Relaxed surfaces of Y2Zr2N3 (R-3m)

Miller indices refer to the conventional cell with roughly a = 3.4 Å, c = 32.0 Å. A slab's termination, or an adsorbate's site, needn't be the most stable one. Unless it was free, the lattice is the bulk crystal's, which may come from another functional.

A (1 0 -1 28) slab (30 N, 20 Y and 20 Zr atoms, net moment 19.7 μB), relaxed in r2SCAN:
70
Lattice="3.3682 0 0 0 29.3343 0 0 0 30.5448" pbc="T T F"
Zr 0 1.547 7.915
N 1.684 0.314 8.541
Zr 1.684 4.258 8.867
N 0 2.877 9.621
Y 0 28.027 9.58
Zr 0 6.905 9.906
N 1.684 26.63 10.458
Y 1.684 1.43 10.7
N 1.684 5.575 10.666
Zr 1.684 9.611 10.943
Y 0 25.234 11.395
N 0 29.295 11.511
Y 0 4.131 11.712
N 0 8.281 11.694
Zr 0 12.319 11.978
N 1.684 23.718 12.409
Y 1.684 27.901 12.523
N 1.684 2.695 12.674
N 1.684 10.992 12.726
Y 1.684 6.827 12.756
Zr 1.684 15.054 13.03
Zr 0 22.55 13.162
N 0 26.423 13.432
Y 0 1.265 13.633
N 0 5.402 13.725
Y 0 9.537 13.789
N 0 13.719 13.76
Zr 0 17.836 14.085
Zr 1.684 25.104 14.297
N 1.684 29.166 14.642
Y 1.684 3.974 14.68
N 1.684 8.118 14.758
Y 1.684 12.257 14.82
N 1.684 16.449 14.805
Zr 1.684 20.553 15.206
Zr 0 27.732 15.339
N 0 2.501 15.74
Y 0 6.694 15.725
N 0 10.833 15.787
Y 0 14.976 15.864
N 0 19.119 15.903
Zr 0 23.181 16.248
Zr 1.684 1.115 16.46
N 1.684 5.231 16.785
Y 1.684 9.414 16.755
N 1.684 13.548 16.82
Y 1.684 17.686 16.912
N 1.684 21.862 17.113
Zr 1.684 25.735 17.382
Zr 0 3.897 17.515
N 0 7.958 17.819
Y 0 12.124 17.789
N 0 16.255 17.871
Y 0 20.384 18.022
N 0 24.566 18.136
Zr 1.684 6.631 18.567
Y 1.684 14.82 18.832
N 1.684 10.67 18.851
N 1.684 18.99 19.034
Y 1.684 23.051 19.149
Zr 0 9.34 19.602
Y 0 17.52 19.845
N 0 13.376 19.879
N 0 21.654 20.087
Zr 1.684 12.045 20.639
N 1.684 16.073 20.924
Y 1.684 20.258 20.965
Zr 0 14.692 21.678
N 0 18.637 22.003
Zr 1.684 17.404 22.63

A (1 0 -1 19) slab (21 N, 14 Y and 14 Zr atoms, net moment 11.1 μB), relaxed in r2SCAN:
49
Lattice="3.3682 0 0 -1.6841 21.4615 0 0 0 28.326" pbc="T T F"
Zr 0 2.073 7.88
N 1.684 0.752 8.294
Y 1.684 20.444 9.087
Zr 1.684 4.616 9.195
N 0 3.12 9.736
N 0 18.929 9.751
Y 1.684 17.407 10.48
Y 1.684 1.529 10.598
Zr 0 7.099 10.644
N 1.684 5.675 11.176
N 1.684 21.414 11.179
N 0 15.755 11.268
Zr 1.684 14.49 11.847
Y 0 4.073 11.982
Y 0 19.88 11.98
Zr 1.684 9.686 12.094
N 0 8.209 12.607
N 1.684 2.496 12.723
N 1.684 18.285 12.666
Zr 0 16.851 13.336
Y 1.684 6.585 13.435
Y 0 0.933 13.461
Zr 0 12.203 13.585
N 1.684 10.68 14.076
N 0 5.022 14.163
N 0 20.825 14.25
Zr 1.684 19.302 14.741
Y 1.684 3.459 14.891
Y 0 9.111 14.865
Zr 1.684 14.654 14.99
N 1.684 7.547 15.603
N 0 1.835 15.719
N 0 13.22 15.66
Zr 1.684 0.358 16.232
Y 0 5.971 16.344
Y 1.684 11.625 16.346
Zr 0 17.016 16.479
N 0 10.091 17.147
N 1.684 15.75 17.058
N 1.684 4.369 17.15
Zr 0 2.945 17.682
Y 1.684 8.515 17.728
Y 0 14.098 17.846
N 0 6.924 18.59
N 1.684 12.576 18.575
Zr 1.684 5.428 19.131
Y 0 11.061 19.239
N 1.684 9.291 20.032
Zr 0 7.97 20.446
